Relaxed structures from a DFT study of Al vacancy in Al3Zr (I4/mmm)

They can include metastable forms and reference structures, such as a clean host or a free molecule. Learned potentials proposed many of the starting structures, and made any amorphous part.

A periodic cell (Al95Zr32), relaxed in r2SCAN:
127
Lattice="8.0032 -8.0032 0 -8.0032 -8.0032 0 0 0 -17.2244" pbc="T T T"
Zr -3.998 -12 -15.185
Zr -0.005 -12 -15.185
Zr -3.998 -8.008 -15.185
Zr -0.005 -8.008 -15.185
Zr 4 -8.002 -15.185
Zr -4.003 -4.003 -15.185
Zr 0 -4.003 -15.185
Zr 0 0.001 -15.185
Al -2.001 -14.002 -15.076
Al -6 -10.004 -15.075
Al 1.998 -10.004 -15.076
Al -6.003 -6.003 -15.071
Al -2.001 -6.006 -15.076
Al 2 -6.003 -15.071
Al -2.001 -2.001 -15.069
Al -2.001 -10.004 -15.03
Al -0.001 -14.004 -12.924
Al -2.001 -12.007 -12.918
Al 1.999 -12.004 -12.924
Al -4.004 -10.004 -12.918
Al 0.002 -10.004 -12.918
Al 3.999 -10.004 -12.925
Al -6.001 -8.004 -12.924
Al -2.001 -8.001 -12.918
Al 1.999 -8.004 -12.924
Al 6.002 -8.001 -12.925
Al -4.001 -6.004 -12.924
Al -0.001 -6.004 -12.924
Al 4.002 -6.001 -12.924
Al -2.001 -4.004 -12.925
Al 2.002 -4.001 -12.924
Al 0.002 -2.001 -12.925
Al 0 -12.005 -10.779
Al -4.002 -8.004 -10.779
Al 0 -8.004 -10.779
Al 4.001 -8.003 -10.783
Al -4.002 -4.002 -10.783
Al 0 -4.002 -10.783
Al 4.001 -4.001 -10.779
Al 0 0 -10.783
Zr -2.001 -10.004 -10.651
Zr 2 -10.004 -10.655
Zr -6.003 -6.003 -10.656
Zr -2.001 -6.003 -10.655
Zr 2.001 -6.002 -10.656
Zr 6.002 -6.002 -10.654
Zr -2.001 -2.001 -10.66
Zr 2.001 -2.001 -10.654
Al 0 -14.005 -8.61
Al -2.001 -12.005 -8.609
Al 2 -12.005 -8.61
Al -4.002 -10.004 -8.609
Al 0 -10.004 -8.609
Al 4.002 -10.004 -8.614
Al -6.002 -8.003 -8.61
Al -2.001 -8.003 -8.609
Al 2 -8.003 -8.61
Al 6.002 -8.004 -8.614
Al -4.002 -6.004 -8.61
Al 0 -6.003 -8.61
Al 4.001 -6.001 -8.61
Al -2.001 -4.002 -8.614
Al 2.001 -4.001 -8.61
Al -0.001 -2.001 -8.614
Zr -2.001 -10.004 -6.564
Zr 2.004 -10.004 -6.571
Zr -6.003 -6.003 -6.574
Zr -2.001 -6 -6.57
Zr 2.001 -6.002 -6.574
Zr 6.002 -6.005 -6.57
Zr -2.001 -2.001 -6.574
Zr 1.998 -2.001 -6.571
Al -4 -12.003 -6.42
Al -0.002 -12.003 -6.419
Al -4 -8.005 -6.418
Al -0.002 -8.005 -6.42
Al 4.001 -8.002 -6.431
Al -4.003 -4.003 -6.431
Al 0.001 -4.003 -6.431
Al 0.001 0.001 -6.431
Al -0.002 -14.007 -4.301
Al -2.002 -11.992 -4.276
Al 2.001 -12.004 -4.301
Al -3.99 -10.004 -4.276
Al -0.013 -10.004 -4.276
Al 4 -10.004 -4.306
Al -6.004 -8.005 -4.301
Al -2.001 -8.016 -4.275
Al 2.001 -8.005 -4.301
Al 6.002 -8.002 -4.306
Al -4 -6.002 -4.301
Al -0.001 -6.002 -4.301
Al 4.003 -6.003 -4.301
Al -2.001 -4.003 -4.306
Al 2 -4 -4.301
Al 0.001 -2.001 -4.306
Al -2.002 -13.973 -2.166
Al -5.972 -10.004 -2.167
Al 1.969 -10.004 -2.167
Al -6.003 -6.003 -2.158
Al -2.001 -6.035 -2.166
Al 2 -6.003 -2.158
Al -2.001 -2.001 -2.172
Zr 0.014 -12.019 -2.043
Zr -4.017 -7.989 -2.043
Zr 0.014 -7.989 -2.043
Zr 4.003 -8.005 -2.047
Zr -4 -4 -2.047
Zr -0.002 -4 -2.047
Zr 3.986 -4.016 -2.043
Zr -0.003 -0.001 -2.047
Al 0.003 -14.001 -0.009
Al -2.001 -11.984 -0.031
Al 1.996 -12.008 -0.009
Al -3.981 -10.004 -0.031
Al -0.022 -10.004 -0.032
Al 4.003 -10.004 -0.006
Al -5.998 -8 -0.009
Al -2.001 -8.025 -0.031
Al 1.996 -8 -0.009
Al 6.002 -8.005 -0.005
Al -4.005 -6.008 -0.009
Al 0.003 -6.007 -0.009
Al 3.998 -5.998 -0.009
Al -2.001 -4 -0.005
Al 2.005 -4.005 -0.009
Al -0.003 -2.001 -0.005

A periodic cell (Al95Zr32), relaxed in r2SCAN:
127
Lattice="8.0032 -8.0032 0 -8.0032 -8.0032 0 0 0 -17.2244" pbc="T T T"
Zr 0.001 -12.006 -15.187
Zr -4.001 -8.003 -15.183
Zr 0.001 -8.004 -15.187
Zr 4.002 -8.003 -15.183
Zr -4.001 -4.003 -15.183
Zr 0.001 -4.001 -15.184
Zr 4.002 -4.003 -15.183
Zr 0.001 -0.002 -15.184
Al -1.998 -10.005 -15.051
Al 2 -10.005 -15.051
Al -1.999 -14.005 -15.047
Al -6.003 -6.002 -15.047
Al -1.999 -6.004 -15.047
Al 2 -6.004 -15.046
Al -2.002 -2.001 -15.047
Al 2.003 -2.002 -15.047
Al 0 -13.999 -12.91
Al -1.999 -11.999 -12.909
Al 2 -11.998 -12.91
Al -4.001 -10.005 -12.913
Al 0 -10.005 -12.902
Al 4.002 -10.004 -12.913
Al -6.003 -8.002 -12.915
Al -1.999 -8.011 -12.91
Al 2 -8.011 -12.909
Al 6.003 -8.002 -12.915
Al -4.001 -6.003 -12.912
Al 0 -6.01 -12.909
Al 4.002 -6.003 -12.912
Al -2 -4.004 -12.915
Al 2 -4.004 -12.915
Al 0 -2.001 -12.919
Al -3.999 -8.003 -10.766
Al 3.999 -8.003 -10.765
Al -4.004 -4.003 -10.766
Al 0 -3.998 -10.78
Al 4.004 -4.003 -10.766
Al 0.001 -0.004 -10.78
Zr -1.995 -14.005 -10.651
Zr 1.996 -14.005 -10.651
Al 0 -11.98 -10.741
Zr -5.998 -10.005 -10.655
Zr -2.015 -10.005 -10.678
Zr 2.015 -10.005 -10.678
Zr 5.999 -10.004 -10.656
Al 0 -8.029 -10.741
Zr -1.995 -6.004 -10.651
Zr 1.995 -6.004 -10.651
Al 0.001 -14.029 -8.612
Al -1.957 -11.965 -8.612
Al 1.958 -11.964 -8.613
Al -3.964 -10.004 -8.612
Al 3.965 -10.004 -8.613
Al -5.996 -8.008 -8.612
Al -1.958 -8.044 -8.612
Al 1.958 -8.044 -8.613
Al 5.997 -8.008 -8.612
Al -4.001 -6.003 -8.612
Al 0 -5.98 -8.612
Al 4.002 -6.003 -8.612
Al -2.006 -3.998 -8.612
Al 2.006 -3.998 -8.612
Al 0 -2.001 -8.612
Zr -1.995 -14.005 -6.574
Zr 1.996 -14.005 -6.574
Zr -5.998 -10.005 -6.569
Zr 5.999 -10.004 -6.569
Zr -1.996 -6.004 -6.574
Zr 1.996 -6.004 -6.574
Al 0 -11.979 -6.484
Zr -2.014 -10.004 -6.548
Zr 2.015 -10.003 -6.548
Al -3.999 -8.003 -6.459
Al 0 -8.028 -6.484
Al 4 -8.002 -6.459
Al -4.004 -4.002 -6.46
Al 4.005 -4.003 -6.46
Al 0 -3.998 -6.445
Al 0.001 -0.004 -6.445
Al 0.001 -13.998 -4.315
Al -1.999 -11.998 -4.316
Al 2 -11.998 -4.316
Al -4.001 -10.005 -4.312
Al 0.001 -10.004 -4.324
Al 4.002 -10.004 -4.313
Al -6.003 -8.002 -4.31
Al -1.999 -8.011 -4.316
Al 2 -8.011 -4.316
Al 6.004 -8.002 -4.31
Al -4.001 -6.003 -4.312
Al 0 -6.011 -4.315
Al 4.002 -6.003 -4.313
Al -2 -4.004 -4.31
Al 2 -4.004 -4.31
Al 0 -2.001 -4.306
Al -1.999 -14.006 -2.178
Al -1.999 -10.005 -2.174
Al 1.999 -10.005 -2.174
Al -6.003 -6.002 -2.178
Al -1.999 -6.004 -2.178
Al 2 -6.004 -2.178
Al -2.002 -2.002 -2.178
Al 2.003 -2.002 -2.177
Zr 0 -12.006 -2.038
Zr -4.001 -8.003 -2.042
Zr 0 -8.004 -2.037
Zr 4.002 -8.003 -2.042
Zr -4.001 -4.003 -2.042
Zr 0 -4.001 -2.041
Zr 4.002 -4.003 -2.042
Zr 0 -0.002 -2.041
Al 0.001 -14.006 -0.001
Al -2.001 -12.006 0
Al 2.002 -12.006 0
Al -4.002 -10.005 0
Al 0 -10.005 0
Al 4.003 -10.005 0
Al -6.002 -8.005 0
Al -2.001 -8.003 0
Al 2.002 -8.003 0
Al 6.003 -8.005 0
Al -4.001 -6.003 0
Al 0.001 -6.004 0
Al 4.002 -6.003 0
Al -2 -4.002 0
Al 2.001 -4.001 0
Al 0 -2.002 0

A periodic cell (Al95Zr32), relaxed in r2SCAN:
127
Lattice="8.0032 -8.0032 0 -8.0032 -8.0032 0 0 0 -17.2244" pbc="T T T"
Al 0.001 -14.015 -17.222
Al 0.001 -5.994 -17.222
Zr -3.998 -12.004 -15.185
Zr 0.001 -12.003 -15.188
Zr 4 -12.004 -15.185
Zr -3.998 -8.005 -15.185
Zr 0.001 -8.006 -15.188
Zr 3.999 -8.005 -15.185
Zr 0.001 -4.001 -15.181
Zr 0.001 -0.001 -15.181
Al -6 -10.004 -15.063
Al -1.998 -10.004 -15.06
Al 1.999 -10.004 -15.06
Al -6.003 -6.004 -15.063
Al -1.999 -6.001 -15.063
Al 2.001 -6.001 -15.063
Al 6.004 -6.004 -15.063
Al -2.002 -2.001 -15.063
Al 0.001 -14.005 -12.92
Al -2 -12.005 -12.919
Al 2.001 -12.005 -12.919
Al -4 -10.004 -12.918
Al 0.001 -10.004 -12.919
Al 4.001 -10.004 -12.918
Al -6.002 -8.004 -12.919
Al -2 -8.004 -12.919
Al 2.001 -8.004 -12.919
Al 6.003 -8.004 -12.919
Al -4.001 -6.003 -12.919
Al 0.001 -6.004 -12.92
Al 4.002 -6.003 -12.919
Al -2 -4.001 -12.919
Al 2.001 -4.001 -12.919
Al 0.001 -2.001 -12.919
Al 0.001 -12.002 -10.779
Al -8.003 -8.002 -10.776
Al -4.002 -8.004 -10.775
Al 0.001 -8.006 -10.778
Al 4.004 -8.004 -10.775
Al -4 -4.001 -10.775
Al 0.001 -4.003 -10.776
Al 4.001 -4.001 -10.775
Zr -1.999 -14.003 -10.654
Zr 2 -14.003 -10.654
Zr -1.998 -10.004 -10.651
Zr 1.999 -10.004 -10.651
Zr -1.999 -6.005 -10.654
Zr 2 -6.005 -10.654
Zr -1.999 -2.001 -10.657
Zr 2 -2.001 -10.657
Al 0.001 -13.999 -8.606
Al -2 -12.003 -8.605
Al 2.001 -12.004 -8.605
Al -4.01 -10.004 -8.617
Al 0.001 -10.004 -8.592
Al 4.011 -10.004 -8.617
Al -6.004 -8.002 -8.611
Al -2 -8.005 -8.605
Al 2.001 -8.005 -8.605
Al 6.006 -8.002 -8.611
Al -4.001 -6.003 -8.607
Al 0.001 -6.009 -8.606
Al 4.002 -6.003 -8.607
Al -1.998 -4.004 -8.611
Al 1.999 -4.004 -8.611
Al 0.001 -2.001 -8.613
Zr -1.992 -14.004 -6.572
Zr 1.993 -14.004 -6.572
Zr -2.035 -10.004 -6.593
Zr 2.036 -10.004 -6.592
Zr -1.992 -6.005 -6.572
Zr 1.993 -6.005 -6.572
Zr -1.997 -2.001 -6.57
Zr 1.998 -2.001 -6.57
Al 0.001 -16.004 -6.441
Al -4.005 -7.995 -6.433
Al 4.007 -7.995 -6.433
Al -3.997 -4.01 -6.433
Al 0.001 -4.005 -6.441
Al 3.998 -4.01 -6.434
Al 0.001 -11.954 -6.337
Al 0.001 -8.054 -6.337
Al 0.001 -13.987 -4.299
Al -1.974 -11.979 -4.307
Al 1.975 -11.979 -4.307
Al -3.982 -10.004 -4.315
Al 3.984 -10.004 -4.315
Al -6.003 -8.004 -4.307
Al -1.974 -8.03 -4.307
Al 1.975 -8.03 -4.307
Al 6.004 -8.004 -4.307
Al -4.001 -6.003 -4.307
Al 0.001 -6.021 -4.299
Al 4.002 -6.003 -4.307
Al -1.999 -4.001 -4.307
Al 2 -4.001 -4.307
Al 0.001 -2.001 -4.307
Al -1.949 -10.004 -2.278
Al 1.951 -10.004 -2.278
Al -5.999 -10.004 -2.173
Al 6 -10.004 -2.173
Al -5.993 -6.007 -2.181
Al -2.009 -5.998 -2.181
Al 2.01 -5.998 -2.181
Al 5.995 -6.007 -2.181
Zr -3.999 -11.997 -2.042
Zr 0.001 -12.04 -2.022
Zr 4 -11.997 -2.042
Zr -3.999 -8.012 -2.042
Zr 0.001 -7.969 -2.022
Zr 4 -8.012 -2.042
Zr 0.001 -3.999 -2.044
Zr 0.001 -0.003 -2.044
Al -1.999 -12.005 -0.009
Al 2 -12.005 -0.009
Al -3.994 -10.004 -0.009
Al 0.001 -10.004 -0.022
Al 3.996 -10.004 -0.008
Al -6 -8.006 -0.004
Al -1.999 -8.004 -0.009
Al 2 -8.004 -0.009
Al 6.001 -8.006 -0.004
Al -4.001 -6.003 -0.007
Al 4.002 -6.003 -0.007
Al -2.002 -3.999 -0.004
Al 2.003 -3.999 -0.004
Al 0.001 -2.001 -0.002
